Relaxed point defects in Cu2CdSnTe3S (Cm)

Each is one defect in a periodic cell, named by the atoms that it adds and removes. Nearby atoms may have rearranged, and its site needn't be the most stable one. Unless it was free, the lattice is the bulk crystal's, which may come from another functional.

Te in place of one Cu atom (Cd6Cu11S6Sn6Te19, charge +1), relaxed in r2SCAN+rVV10:
48
Lattice="-4.2031 -8.5694 5.969 4.2031 -8.5694 -5.969 8.6131 -4.2847 5.9576" pbc="T T T"
S 4.289 -9.237 -4.373
Sn 2.28 -8.609 -3.071
Te 2.146 -6.399 -1.434
Te 2.073 -10.701 -1.309
Te 6.402 -10.727 -1.3
Cu 4.232 -10.923 0.042
Cu 4.243 -6.212 -0.002
Cu 4.289 -14.719 0.073
Cu -0.058 -10.419 0.087
Cu 8.508 -10.433 0.126
Te 8.724 -12.82 1.13
Te 0.149 -12.727 1.131
Te 4.365 -8.554 1.119
Te 0.116 -4.489 1.173
S 4.214 -4.294 1.19
S 4.262 -12.817 1.282
S 0.02 -8.543 1.277
S 8.551 -8.487 1.254
Sn 6.629 -16.905 2.684
Cd 6.373 -12.805 2.733
Sn 2.303 -12.764 2.825
Sn -1.928 -8.595 2.801
Cd 2.092 -8.554 2.784
Sn 6.589 -8.555 2.784
Sn 2.337 -4.24 2.829
Cd 2.196 -17.119 2.905
Te 6.092 -19.161 4.223
Te 6.507 -10.679 4.548
Te 6.479 -6.42 4.53
Te -1.957 -6.29 4.451
Te 2.189 -14.913 4.582
Te 6.467 -14.918 4.592
Te -2.051 -10.713 4.595
Te 2.215 -10.661 4.616
Te 2.179 -6.391 4.576
Te 8.468 -20.241 5.476
Cu 8.636 -11.028 5.906
Cu 4.377 -10.452 5.945
Cu 4.345 -6.582 5.937
Cu 8.607 -6.539 5.923
Cu 4.322 -15.168 5.971
Cu 0.072 -10.93 5.99
Te 4.489 -12.799 7.066
Te 0.146 -8.53 7.063
S 4.361 -8.517 7.112
Cd 2.132 -12.944 8.582
Cd 6.398 -8.319 8.605
Cd 6.479 -17.102 8.68

Te in place of one Cd atom (Cd5Cu12S6Sn6Te19, charge +2), loosely relaxed in r2SCAN+rVV10:
48
Lattice="-4.2031 -8.5694 5.969 4.2031 -8.5694 -5.969 8.6131 -4.2847 5.9576" pbc="T T T"
S 3.897 -8.571 -4.962
Te 6.007 -8.534 -3.213
Te 2.149 -10.694 -1.44
Te 2.17 -6.427 -1.387
Te 6.503 -10.698 -1.31
Cu 4.272 -14.789 0
Cu 4.296 -10.93 -0.023
Cu 0.018 -10.485 -0.022
Cu 0.041 -6.66 0.03
Cu 4.321 -6.228 0.022
Cu 8.625 -10.471 0.095
Te 0.09 -12.855 1.099
Te 8.554 -12.875 1.087
Te 4.397 -8.589 1.139
Te 0.112 -4.28 1.111
S 4.248 -12.856 1.186
S -0.009 -8.589 1.216
S 4.284 -4.291 1.205
S 8.573 -8.566 1.291
Cd 2.05 -8.571 2.729
Sn 6.67 -17.111 2.792
Sn 2.315 -12.828 2.762
Cd 6.286 -12.834 2.757
Sn 10.748 -12.822 2.785
Sn -1.928 -8.578 2.808
Sn 6.605 -8.59 2.828
Sn 2.339 -4.282 2.77
Te 6.448 -19.271 4.512
Te 6.486 -14.981 4.544
Te 6.436 -6.427 4.523
Te -2.07 -10.692 4.588
Te 2.229 -10.71 4.571
Te 6.52 -10.723 4.578
Te -2.077 -6.434 4.56
Te 2.194 -6.416 4.557
Te 2.312 -14.966 4.678
Cu 8.572 -19.464 5.909
Cu 4.374 -10.463 5.936
Cu 4.326 -6.684 5.94
Cu 8.553 -6.252 5.912
Cu 0.089 -10.937 5.967
Cu 4.441 -15.224 6.065
Te 0.255 -8.586 7.039
Te 4.461 -12.829 7.079
S 4.377 -8.573 7.172
Cd 2.164 -12.861 8.698
Cd 6.432 -8.573 8.716
Cd 6.454 -17.127 8.764

Cu in place of one S atom (Cd6Cu13S5Sn6Te18, charge +1), loosely relaxed in r2SCAN+rVV10:
48
Lattice="-4.2031 -8.5694 5.969 4.2031 -8.5694 -5.969 8.6131 -4.2847 5.9576" pbc="T T T"
Sn 2.652 -8.551 -3.481
Te 2.115 -10.566 -1.5
Te 2.102 -6.522 -1.537
Te 6.305 -10.795 -1.325
Cu 11.885 -12.858 -0.056
Cu 4.118 -10.94 0.032
Cu 4.1 -6.231 0.002
Cu 4.319 -14.787 0.055
Cu 8.415 -10.577 0.152
Te 0.055 -12.713 1.114
Te 4.351 -8.568 1.122
Te 0.09 -4.4 1.133
S 4.219 -12.86 1.225
S -0.038 -8.56 1.239
S 8.479 -8.571 1.223
S 4.212 -4.311 1.202
Te 8.628 -12.869 1.311
Cd 2.034 -8.557 2.745
Cd 10.561 -8.613 2.748
Sn 2.29 -12.84 2.781
Cd 6.254 -12.84 2.789
Sn -1.965 -8.552 2.806
Sn 6.57 -8.54 2.815
Sn 2.316 -4.301 2.811
Sn 6.708 -17.154 2.855
Cd 2.613 -17.138 3.158
Te 2.201 -10.701 4.542
Te 6.321 -19.36 4.626
Te 6.391 -15.004 4.577
Te 2.097 -14.904 4.628
Te -1.997 -10.713 4.561
Te 6.439 -10.681 4.565
Te -2.017 -6.43 4.613
Te 2.221 -6.443 4.575
Te 6.35 -6.341 4.628
Cu 8.578 -19.12 5.705
Cu 8.611 -6.592 5.673
Cu 8.572 -14.667 5.851
Cu 8.605 -11.018 5.868
Cu 4.263 -15.219 5.994
Cu 0.117 -10.951 6.005
Cu 4.319 -10.481 5.97
Cu 4.275 -6.612 6.136
Te 4.431 -12.85 7.089
Te 0.274 -8.596 7.113
S 4.383 -8.597 7.214
Cd 2.095 -12.861 8.64
Cd 6.442 -8.506 8.786

Cu in place of one S atom (Cd6Cu13S5Sn6Te18, charge -1), relaxed in r2SCAN+rVV10:
48
Lattice="-4.2031 -8.5694 5.969 4.2031 -8.5694 -5.969 8.6131 -4.2847 5.9576" pbc="T T T"
Sn 2.603 -8.524 -2.913
Te 6.342 -10.501 -1.594
Te 2.06 -10.703 -1.206
Te 2.039 -6.35 -1.229
Cu 0.145 -15.174 -0.069
Cu 0.177 -1.926 -0.076
Cu 4.35 -10.992 -0.022
Cu 8.414 -10.533 -0.041
Cu 4.321 -6.196 -0.037
Cu 4.331 -14.877 0.064
Cu 11.563 -12.845 0.454
Te 4.359 -8.579 1.127
Te 0.094 -12.932 1.209
S 4.297 -12.901 1.218
S 8.498 -8.576 1.158
S 4.292 -4.292 1.234
Te 0.12 -4.186 1.209
Te 4.249 -17.17 1.273
Te 8.821 -12.806 1.265
S -0.051 -8.554 1.29
Cd 1.222 -17.122 1.689
Cd 6.353 -12.892 2.745
Cd 10.524 -8.695 2.729
Sn 6.635 -17.199 2.763
Cd 2.069 -8.55 2.785
Sn 6.605 -8.517 2.789
Sn 2.366 -12.907 2.857
Sn 2.378 -4.226 2.877
Te 2.1 -15.218 4.325
Te 6.483 -15.039 4.546
Te -1.961 -10.768 4.47
Te 6.503 -10.705 4.512
Te -1.973 -6.392 4.492
Te 2.205 -10.714 4.585
Te 2.264 -6.406 4.613
Te 6.548 -6.36 4.649
Te 6.498 -19.327 4.666
Cu 4.232 -15.275 5.802
Cu 4.378 -10.477 5.934
Cu 8.512 -14.798 6.095
Cu 0.109 -10.889 6.05
Cu 8.513 -10.892 6.083
Cu 4.379 -6.582 6.055
Te 4.404 -12.895 7.013
S 4.414 -8.569 7.174
Cd 2.152 -12.838 8.715
Sn 6.597 -12.863 8.752
Cd 6.416 -8.409 8.769

Cu in place of one S atom (Cd6Cu13S5Sn6Te18, charge -3), relaxed in r2SCAN+rVV10:
48
Lattice="-4.2031 -8.5694 5.969 4.2031 -8.5694 -5.969 8.6131 -4.2847 5.9576" pbc="T T T"
Te 6.398 -10.511 -1.612
Te 2.096 -10.648 -1.365
Te 2.106 -6.447 -1.36
Cu 4.342 -10.995 -0.115
Cu 4.34 -6.261 -0.074
Cu 0.37 -15.023 0.013
Cu 8.417 -10.595 -0.01
Cu -0.016 -6.653 0.043
Cu 0.382 -2.089 -0.035
Cu 4.388 -14.864 0.062
Cu 12.061 -12.829 0.369
Te 4.349 -8.641 1.083
S 4.21 -12.882 1.179
Te 0.109 -12.82 1.219
S 8.487 -8.65 1.205
S 4.357 -4.354 1.221
Te 0.216 -4.294 1.204
Te 4.371 -17.167 1.265
S -0.002 -8.563 1.26
Te 8.329 -12.801 1.356
Cd 1.438 -17.047 1.785
Sn 10.913 -12.827 2.656
Cd 10.509 -8.719 2.708
Cd 2.107 -8.578 2.744
Sn 2.35 -12.903 2.87
Cd 6.099 -12.825 2.914
Sn 6.577 -8.35 2.902
Sn 2.452 -4.257 2.883
Sn 6.668 -17.273 2.956
Te 2.177 -15.217 4.359
Te -1.834 -10.794 4.443
Te -1.864 -6.353 4.438
Te 6.436 -15.002 4.621
Te 2.27 -10.713 4.6
Te 6.474 -10.654 4.602
Te 2.324 -6.455 4.598
Te 6.599 -19.518 4.902
Te 6.626 -6.117 4.965
Cu 4.239 -15.32 5.929
Cu 8.576 -14.76 5.998
Cu 0.196 -10.927 6.084
Cu 4.38 -10.455 6.05
Cu 4.367 -6.525 6.161
Te 4.386 -12.905 7.088
S 4.382 -8.529 7.24
Sn 6.646 -12.861 8.741
Cd 6.454 -8.395 8.688
Cd 2.164 -12.849 8.807

Cu in place of one Te atom (Cd6Cu13S6Sn6Te17, charge +1), relaxed in r2SCAN+rVV10:
48
Lattice="-4.2031 -8.5694 5.969 4.2031 -8.5694 -5.969 8.6131 -4.2847 5.9576" pbc="T T T"
S 4.083 -8.54 -4.786
Cd 5.792 -8.534 -2.97
Te 2.159 -10.683 -1.384
Te 6.462 -10.723 -1.401
Te 2.159 -6.411 -1.388
Cu 4.319 -14.637 -0.078
Cu 4.311 -10.941 0.013
Cu 8.63 -10.446 -0.041
Cu 0.011 -6.669 -0.006
Cu 4.32 -6.163 0.003
Cu -0.025 -1.937 0.055
Te 0.058 -12.84 1.093
Te 8.618 -12.826 1.061
Te 4.429 -8.556 1.117
S -0.011 -8.624 1.159
S 8.586 -8.549 1.209
Te 0.106 -4.314 1.151
S 4.261 -12.836 1.259
S 4.323 -4.313 1.327
Sn 6.339 -17.141 2.368
Cd 2.065 -8.595 2.665
Cd 6.367 -12.857 2.77
Sn 2.266 -12.767 2.788
Sn 10.761 -12.835 2.793
Sn -1.896 -8.596 2.793
Sn 6.659 -8.557 2.803
Sn 2.316 -4.33 2.831
Te 6.487 -19.125 4.409
Te 6.454 -15.109 4.365
Te 6.498 -10.709 4.542
Te 2.268 -14.919 4.563
Te 2.263 -6.547 4.644
Te 6.488 -6.431 4.576
Te -2.046 -10.674 4.658
Te 2.257 -10.593 4.698
Te -2.026 -6.538 4.683
Cu 8.547 -19.463 5.939
Cu 4.431 -15.221 5.936
Cu 8.547 -14.821 5.86
Cu 0.097 -11.163 5.87
Cu 4.442 -10.463 6.059
Cu 0.891 -8.602 6.052
Cu 4.41 -6.682 6.067
Te 4.504 -12.87 7.079
S 4.444 -8.58 7.303
Cd 6.413 -17.112 8.75
Cd 2.251 -12.825 8.792
Cd 6.462 -8.616 8.845

Cu in place of one Te atom (Cd6Cu13S6Sn6Te17, charge -1), relaxed in r2SCAN+rVV10:
48
Lattice="-4.2031 -8.5694 5.969 4.2031 -8.5694 -5.969 8.6131 -4.2847 5.9576" pbc="T T T"
S 4.212 -8.541 -4.723
Sn 2.274 -8.537 -3.19
Te 6.424 -10.471 -1.617
Te 2.172 -10.637 -1.361
Te 2.116 -6.409 -1.396
Cu 8.506 -10.461 -0.12
Cu 4.398 -10.964 -0.042
Cu 4.288 -6.25 0.007
Cu 4.053 -14.974 0.319
Te 0.079 -12.841 1.139
Te 8.63 -12.789 1.093
S 4.187 -12.88 1.219
S -0.012 -8.623 1.22
Te 4.331 -8.619 1.197
S 8.511 -8.554 1.172
Te 0.14 -4.311 1.163
S 4.241 -4.42 1.405
Cd 2.679 -16.808 2.046
Sn 6.5 -17.175 2.409
Cd 6.295 -12.89 2.716
Sn -1.95 -8.577 2.799
Sn 6.609 -8.551 2.801
Cd 2.02 -8.549 2.853
Sn 2.271 -12.667 2.955
Sn 2.265 -4.291 2.982
Te 2.158 -15.053 4.44
Te 6.444 -15.103 4.393
Te 6.502 -19.131 4.483
Te 6.457 -10.731 4.529
Te -2.135 -10.716 4.594
Te -2.082 -6.454 4.583
Te 6.442 -6.423 4.587
Te 2.056 -6.479 4.794
Te 2.086 -10.435 5.014
Cu 4.299 -15.234 5.849
Cu 8.541 -14.818 5.898
Cu 8.572 -19.495 5.987
Cu -0.114 -11.256 5.994
Cu 8.587 -10.974 5.971
Cu 4.312 -6.633 6.021
Cu 8.551 -6.188 6.036
Cu 4.44 -10.461 6.094
Cu 0.532 -8.79 6.525
Te 4.445 -12.903 7.057
S 4.561 -8.52 7.267
Cd 6.364 -17.147 8.68
Cd 2.206 -12.799 8.807
Cd 6.521 -8.525 8.833

Cu in place of one Te atom (Cd6Cu13S6Sn6Te17, charge -3), loosely relaxed in r2SCAN+rVV10:
48
Lattice="-4.2031 -8.5694 5.969 4.2031 -8.5694 -5.969 8.6131 -4.2847 5.9576" pbc="T T T"
S 4.224 -8.599 -4.709
Te 6.449 -10.341 -1.649
Te 2.206 -10.643 -1.359
Te 2.175 -6.425 -1.42
Cu 8.501 -10.456 -0.112
Cu 4.429 -6.236 -0.086
Cu 4.451 -10.918 -0.033
Cu 0.012 -10.562 0.002
Cu 4 -14.83 0.189
Te 8.588 -12.814 1.072
Te 0.196 -12.875 1.22
S 4.22 -12.839 1.232
S -0.026 -8.584 1.161
Te 4.351 -8.573 1.194
S 8.54 -8.565 1.197
Te 0.239 -4.304 1.22
S 4.283 -4.332 1.214
Cd 2.78 -17.117 1.838
Sn 6.444 -17.15 2.504
Cd 6.295 -12.93 2.746
Sn 10.874 -12.845 2.738
Cd 2.003 -8.536 2.746
Sn 6.622 -8.54 2.806
Sn 2.379 -12.793 3.12
Sn 2.442 -4.324 3.096
Te 2.25 -15.354 4.322
Te 6.507 -19.196 4.529
Te 6.528 -15.078 4.502
Te -2.17 -10.725 4.504
Te 6.45 -10.714 4.527
Te -2.161 -6.437 4.562
Te 6.42 -6.399 4.567
Te 2.053 -10.347 4.904
Te 2.003 -6.726 4.895
Cu 4.323 -15.252 5.848
Cu 8.62 -10.898 5.939
Cu 8.558 -19.538 6.025
Cu -0.164 -10.989 6.029
Cu 4.378 -10.411 6.047
Cu 8.556 -6.229 6.011
Cu 4.317 -6.682 6.05
Cu 0.704 -8.6 6.393
Te 4.401 -12.874 7.004
S 4.548 -8.545 7.333
Cd 6.427 -17.171 8.642
Cd 2.134 -12.769 8.724
Sn 6.64 -12.842 8.71
Cd 6.574 -8.514 8.785

Cu in place of one Te atom (Cd6Cu13S6Sn6Te17, charge -2, atomic moments summing to 0.7 μB), relaxed in r2SCAN+rVV10:
48
Lattice="-4.2031 -8.5694 5.969 4.2031 -8.5694 -5.969 8.6131 -4.2847 5.9576" pbc="T T T"
S 4.223 -8.562 -4.701
Sn 2.263 -8.543 -3.203
Te 6.458 -10.42 -1.665
Te 2.184 -10.64 -1.37
Te 2.117 -6.417 -1.402
Cu 4.436 -10.965 -0.095
Cu 8.505 -10.462 -0.114
Cu 4.308 -6.286 -0.012
Cu 4.012 -14.949 0.293
Te 8.605 -12.802 1.093
Te 0.131 -12.867 1.197
S 4.234 -12.874 1.176
S -0.022 -8.609 1.204
Te 4.329 -8.649 1.195
S 8.516 -8.565 1.192
Te 0.157 -4.307 1.184
S 4.239 -4.418 1.332
Cd 2.717 -16.805 2.001
Sn 6.448 -17.158 2.478
Cd 6.28 -12.92 2.729
Sn -1.964 -8.565 2.789
Sn 6.602 -8.557 2.808
Cd 2.004 -8.541 2.816
Sn 2.367 -12.672 3.018
Sn 2.306 -4.305 3.011
Te 2.185 -15.146 4.423
Te 6.508 -19.173 4.513
Te 6.492 -15.086 4.474
Te 6.427 -10.732 4.541
Te -2.17 -10.716 4.565
Te -2.121 -6.44 4.572
Te 6.427 -6.42 4.581
Te 2.016 -6.538 4.813
Te 2.035 -10.333 5.023
Cu 4.312 -15.24 5.871
Cu 8.601 -14.844 5.949
Cu 8.572 -19.513 6.013
Cu -0.144 -11.212 5.972
Cu 8.58 -10.945 5.97
Cu 4.294 -6.645 6.016
Cu 8.542 -6.198 6.041
Cu 4.389 -10.436 6.099
Cu 0.576 -8.712 6.484
Te 4.418 -12.887 7.052
S 4.523 -8.511 7.303
Cd 6.389 -17.156 8.666
Cd 2.158 -12.794 8.774
Cd 6.516 -8.519 8.812

Cu in place of one Cd atom (Cd5Cu13S6Sn6Te18, charge -1), relaxed in r2SCAN+rVV10:
48
Lattice="-4.2031 -8.5694 5.969 4.2031 -8.5694 -5.969 8.6131 -4.2847 5.9576" pbc="T T T"
S 4.375 -8.564 -4.629
Sn 2.349 -8.557 -3.188
Te 6.397 -10.545 -1.542
Te 2.162 -10.695 -1.417
Te 2.152 -6.425 -1.41
Cu 8.5 -10.474 -0.077
Cu 4.344 -10.929 -0.033
Cu 4.337 -6.201 -0.034
Cu 0.036 -15.268 0.051
Cu 4.253 -14.821 0.064
Cu 0.035 -1.867 0.063
Te 0.126 -12.854 1.12
Te 8.686 -12.828 1.105
Te 4.386 -8.565 1.134
Te 0.112 -4.289 1.136
S 4.271 -12.844 1.206
S -0.006 -8.573 1.215
S 8.535 -8.575 1.196
S 4.264 -4.296 1.214
Te 4.186 -17.149 1.254
Cu 2.001 -17.142 2.73
Cd 6.355 -12.859 2.719
Sn 6.521 -17.154 2.769
Sn 2.345 -12.885 2.831
Sn -1.954 -8.569 2.789
Cd 2.072 -8.561 2.765
Sn 6.619 -8.544 2.801
Sn 2.339 -4.231 2.836
Te 2.184 -15.153 4.417
Te 6.468 -15.001 4.54
Te -2.076 -10.717 4.547
Te 6.472 -10.708 4.54
Te 6.508 -19.281 4.572
Te 2.169 -10.71 4.584
Te -2.068 -6.424 4.551
Te 2.181 -6.408 4.584
Te 6.499 -6.41 4.592
Cu 4.277 -15.245 5.903
Cu 8.621 -14.773 5.938
Cu 8.617 -10.938 5.949
Cu 0.039 -10.893 6.025
Cu 4.329 -10.488 5.962
Cu 4.332 -6.641 5.976
Te 4.429 -12.879 7.056
S 4.299 -8.569 7.189
Cd 6.41 -17.147 8.69
Cd 2.126 -12.846 8.717
Cd 6.387 -8.559 8.703

Cu in place of one Sn atom (Cd6Cu13S6Sn5Te18, charge -3), loosely relaxed in r2SCAN+rVV10:
48
Lattice="-4.2031 -8.5694 5.969 4.2031 -8.5694 -5.969 8.6131 -4.2847 5.9576" pbc="T T T"
S 4.05 -8.563 -4.676
Cd 6.085 -8.591 -3.262
Cu 2.352 -8.553 -3.202
Te 2.182 -10.515 -1.534
Te 2.173 -6.605 -1.529
Te 6.409 -10.708 -1.391
Cu 4.201 -10.974 -0.053
Cu 0.099 -10.506 -0.075
Cu 0.097 -6.656 -0.064
Cu 4.199 -6.162 -0.064
Cu 4.256 -14.789 -0.025
Cu -0.037 -15.246 0.073
Cu 8.528 -10.594 0.084
Cu -0.023 -1.877 0.07
Te 0.092 -12.845 1.129
S 0.018 -8.583 1.143
Te 4.403 -8.573 1.078
Te 0.096 -4.297 1.118
S 4.277 -12.87 1.215
S 8.55 -8.602 1.228
S 4.278 -4.28 1.225
Te 8.814 -12.857 1.29
Cd 6.435 -12.865 2.655
Cd 2.071 -8.557 2.686
Sn 6.616 -17.142 2.798
Cd 10.631 -16.997 2.835
Sn 2.332 -12.877 2.777
Cd 10.623 -8.701 2.833
Sn -1.874 -8.561 2.813
Sn 6.602 -8.555 2.804
Sn 2.318 -4.257 2.792
Te 2.199 -10.703 4.531
Te 6.501 -10.728 4.545
Te 2.217 -6.431 4.537
Te 6.447 -19.274 4.59
Te 2.197 -15.004 4.557
Te 6.49 -14.989 4.557
Te -2.107 -10.717 4.562
Te -2.121 -6.406 4.565
Te 6.445 -6.424 4.606
Cu 4.352 -10.484 5.95
Cu 4.344 -15.263 5.959
Cu 0.055 -10.92 5.963
Cu 4.316 -6.563 6.071
Te 4.458 -12.871 7.107
Te 0.136 -8.566 7.136
S 4.352 -8.568 7.182
Cd 2.138 -12.854 8.752

Cu in place of one Sn atom (Cd6Cu13S6Sn5Te18, charge -2, atomic moments summing to 0.8 μB), loosely relaxed in r2SCAN+rVV10:
48
Lattice="-4.2031 -8.5694 5.969 4.2031 -8.5694 -5.969 8.6131 -4.2847 5.9576" pbc="T T T"
S 4.076 -8.562 -4.671
Cd 6.124 -8.584 -3.262
Cu 2.354 -8.566 -3.21
Te 2.164 -10.489 -1.495
Te 2.158 -6.643 -1.498
Te 6.4 -10.711 -1.408
Cu 4.201 -10.966 -0.052
Cu 0.061 -10.497 -0.065
Cu 4.198 -6.186 -0.052
Cu 4.262 -14.78 -0.027
Cu 0.074 -6.66 -0.044
Cu 8.508 -10.586 0.066
Cu -0.01 -1.869 0.052
Te 0.106 -12.855 1.117
Te 4.423 -8.58 1.103
Te 0.11 -4.29 1.112
S 4.278 -12.86 1.209
S -0.004 -8.583 1.182
S 8.552 -8.612 1.234
S 4.275 -4.288 1.209
Te 8.809 -12.849 1.283
Cd 6.433 -12.857 2.657
Cd 2.079 -8.559 2.699
Sn 6.609 -17.144 2.802
Sn 2.341 -12.868 2.783
Cd 10.635 -8.722 2.81
Sn -1.91 -8.563 2.81
Sn 6.617 -8.555 2.822
Sn 2.33 -4.268 2.792
Te 6.471 -14.985 4.548
Te 2.204 -10.7 4.541
Te 6.491 -10.729 4.55
Te 2.221 -6.431 4.54
Te 6.435 -19.28 4.581
Te 2.197 -15.004 4.556
Te -2.098 -10.736 4.551
Te -2.106 -6.396 4.556
Te 6.446 -6.42 4.605
Cu 8.579 -19.544 5.996
Cu 4.341 -15.273 5.965
Cu 0.056 -10.918 5.963
Cu 4.351 -10.462 5.961
Cu 4.315 -6.561 6.061
Te 4.449 -12.867 7.092
Te 0.15 -8.56 7.119
S 4.352 -8.549 7.199
Cd 2.134 -12.86 8.742
Cd 6.44 -8.412 8.781

Cd in place of one S atom (Cd7Cu12S5Sn6Te18, charge +2), loosely relaxed in r2SCAN+rVV10:
48
Lattice="-4.2031 -8.5694 5.969 4.2031 -8.5694 -5.969 8.6131 -4.2847 5.9576" pbc="T T T"
Cd 4.444 -8.553 -5.418
Sn 2.472 -8.562 -3.202
Te 2.082 -10.674 -1.375
Te 2.082 -6.439 -1.417
Te 6.339 -10.761 -1.328
Cu 4.17 -10.964 0.042
Cu 4.143 -6.208 0.042
Cu 4.371 -14.791 0.076
Cu 8.474 -10.557 0.102
Te 4.343 -8.579 1.113
S 4.257 -12.87 1.248
Te 0.07 -12.769 1.163
S 8.472 -8.564 1.203
Te 0.095 -4.361 1.193
Te 8.694 -12.851 1.257
S -0.012 -8.56 1.272
S 4.26 -4.301 1.256
Cd 10.524 -8.637 2.717
Sn 6.611 -17.116 2.848
Sn 2.334 -12.847 2.817
Cd 6.315 -12.844 2.781
Cd 2.068 -8.557 2.78
Sn 6.555 -8.573 2.796
Sn 2.353 -4.294 2.849
Cd 2.221 -17.156 2.94
Te -1.873 -10.738 4.549
Te 6.355 -19.303 4.563
Te 2.082 -14.955 4.597
Te 6.409 -14.982 4.591
Te 2.243 -10.701 4.568
Te 6.457 -10.699 4.572
Te -1.921 -6.425 4.556
Te 2.266 -6.438 4.604
Te 6.417 -6.408 4.593
Cu 8.638 -18.949 5.476
Cu 8.7 -6.739 5.518
Cu 4.248 -15.229 5.943
Cu 8.533 -14.726 5.965
Cu 8.573 -10.973 5.964
Cu 4.353 -10.475 6
Cu 0.2 -10.938 6.074
Cu 4.347 -6.61 6.114
Te 4.423 -12.867 7.056
Te 0.178 -8.576 7.126
S 4.313 -8.584 7.219
Cd 2.148 -12.871 8.702
Sn 6.636 -12.868 8.723
Cd 6.368 -8.49 8.736

Cd in place of one S atom (Cd7Cu12S5Sn6Te18, charge -2), loosely relaxed in r2SCAN+rVV10:
48
Lattice="-4.2031 -8.5694 5.969 4.2031 -8.5694 -5.969 8.6131 -4.2847 5.9576" pbc="T T T"
Cd 4.195 -8.609 -5.48
Cd 6.002 -8.568 -3.497
Sn 2.287 -8.551 -3.248
Te 6.357 -10.643 -1.47
Te 1.993 -10.695 -1.393
Te 2.072 -6.458 -1.348
Cu 0.38 -2.56 -0.388
Cu 4.203 -11.086 -0.131
Cu 8.45 -10.556 0.007
Cu 4.249 -6.291 0.009
Cu 4.448 -14.862 0.055
Te 4.218 -8.735 0.984
S 4.198 -12.921 1.202
Te 0.022 -12.799 1.225
S 8.438 -8.636 1.204
Te 0.16 -4.424 1.235
S -0.051 -8.583 1.287
S 4.346 -4.39 1.276
Te 8.376 -12.753 1.354
Cd 10.413 -8.75 2.723
Cd 2.078 -8.584 2.735
Sn 2.302 -12.908 2.83
Sn 6.418 -8.2 2.816
Sn 6.647 -17.065 2.855
Cd 6.111 -12.693 2.914
Sn 2.416 -4.287 2.872
Te -1.705 -10.832 4.437
Te 2.14 -15.105 4.513
Te -1.842 -6.377 4.457
Te 6.479 -19.244 4.616
Te 6.397 -14.94 4.608
Te 2.295 -10.735 4.57
Te 6.49 -10.523 4.578
Te 2.38 -6.469 4.586
Te 6.7 -6.012 5.056
Cu 8.792 -18.967 5.559
Cu 4.236 -15.319 5.964
Cu 8.528 -14.747 6.015
Cu 8.574 -11.017 5.984
Cu 4.405 -10.468 6.016
Cu 0.288 -10.988 6.14
Cu 4.41 -6.485 6.192
Te 4.396 -12.904 7.086
Te 0.212 -8.614 7.188
S 4.333 -8.545 7.193
Cd 6.392 -8.42 8.67
Cd 2.178 -12.872 8.817
Sn 6.614 -12.888 8.763

Cd in place of one S atom (Cd7Cu12S5Sn6Te18, charge +1, atomic moments summing to 0.7 μB), relaxed in r2SCAN+rVV10:
48
Lattice="-4.2031 -8.5694 5.969 4.2031 -8.5694 -5.969 8.6131 -4.2847 5.9576" pbc="T T T"
Cd 4.579 -8.567 -5.375
Sn 2.459 -8.557 -3.228
Te 6.347 -10.729 -1.354
Te 2.062 -10.649 -1.361
Te 2.061 -6.454 -1.387
Cu 4.181 -10.968 0.018
Cu 4.161 -6.19 0.021
Cu 4.359 -14.801 0.076
Cu 8.474 -10.558 0.094
Te 4.343 -8.575 1.107
S 4.239 -12.872 1.236
Te 0.063 -12.772 1.192
S 8.467 -8.577 1.217
Te 0.101 -4.353 1.184
Te 8.637 -12.852 1.254
S -0.02 -8.568 1.265
S 4.26 -4.294 1.257
Cd 10.519 -8.675 2.737
Cd 2.151 -17.151 2.844
Sn 6.646 -17.12 2.847
Sn 2.328 -12.857 2.825
Cd 6.291 -12.852 2.778
Cd 2.061 -8.559 2.774
Sn 6.544 -8.576 2.805
Sn 2.35 -4.285 2.851
Te -1.883 -10.749 4.504
Te -1.916 -6.402 4.527
Te 6.391 -19.302 4.59
Te 2.104 -14.981 4.589
Te 6.403 -14.99 4.594
Te 2.22 -10.708 4.568
Te 6.449 -10.705 4.58
Te 2.26 -6.435 4.595
Te 6.418 -6.404 4.591
Cu 8.671 -18.97 5.535
Cu 8.703 -6.729 5.513
Cu 4.253 -15.239 5.966
Cu 8.525 -14.735 5.975
Cu 8.561 -10.976 5.98
Cu 4.334 -10.472 5.993
Cu 0.165 -10.932 6.068
Cu 4.343 -6.606 6.104
Te 4.418 -12.865 7.064
Te 0.217 -8.581 7.145
S 4.351 -8.58 7.219
Cd 2.145 -12.857 8.712
Sn 6.636 -12.856 8.725
Cd 6.396 -8.445 8.747

Cd in place of one Te atom (Cd7Cu12S6Sn6Te17, charge +2), relaxed in r2SCAN+rVV10:
48
Lattice="-4.2031 -8.5694 5.969 4.2031 -8.5694 -5.969 8.6131 -4.2847 5.9576" pbc="T T T"
S 4.121 -8.639 -4.754
Sn 2.232 -8.355 -3.1
Te 2.133 -10.653 -1.464
Te 6.358 -10.703 -1.426
Cd 2.178 -6.175 -1.044
Cu 4.245 -14.771 0.02
Cu 4.216 -10.961 -0.042
Cu 8.478 -10.598 -0.017
Cu 4.553 -6.211 0.279
Te 0.123 -12.929 1.084
Te 8.661 -12.92 1.123
Te 4.333 -8.608 1.137
Te 0.202 -4.327 1.125
S 4.243 -12.847 1.211
S 8.526 -8.669 1.191
S 4.275 -4.239 1.224
S 0.035 -8.692 1.256
Cd 2.021 -17.195 2.665
Cd 6.335 -12.924 2.694
Sn 6.604 -17.194 2.796
Sn 2.328 -12.853 2.801
Sn -1.946 -8.615 2.789
Cd 2.071 -8.592 2.844
Sn 6.623 -8.58 2.805
Sn 2.39 -4.312 2.878
Te 2.172 -15.053 4.505
Te 6.445 -15.034 4.534
Te -2.039 -10.799 4.548
Te 6.54 -10.77 4.523
Te 6.448 -19.314 4.571
Te 2.255 -10.753 4.601
Te -2.068 -6.475 4.569
Te 6.465 -6.452 4.574
Te 2.21 -6.438 4.64
Cu 8.615 -14.832 5.881
Cu 8.63 -6.251 5.91
Cu 8.6 -19.593 5.954
Cu 4.318 -15.313 5.958
Cu 0.085 -10.902 5.951
Cu 4.414 -10.56 5.983
Cu 4.356 -6.74 5.996
Cu 8.405 -10.971 6.236
Te 4.46 -12.937 7.065
Te 0.175 -8.574 7.081
S 4.358 -8.644 7.208
Cd 6.423 -17.122 8.593
Cd 2.181 -12.871 8.728
Cd 6.423 -8.595 8.724
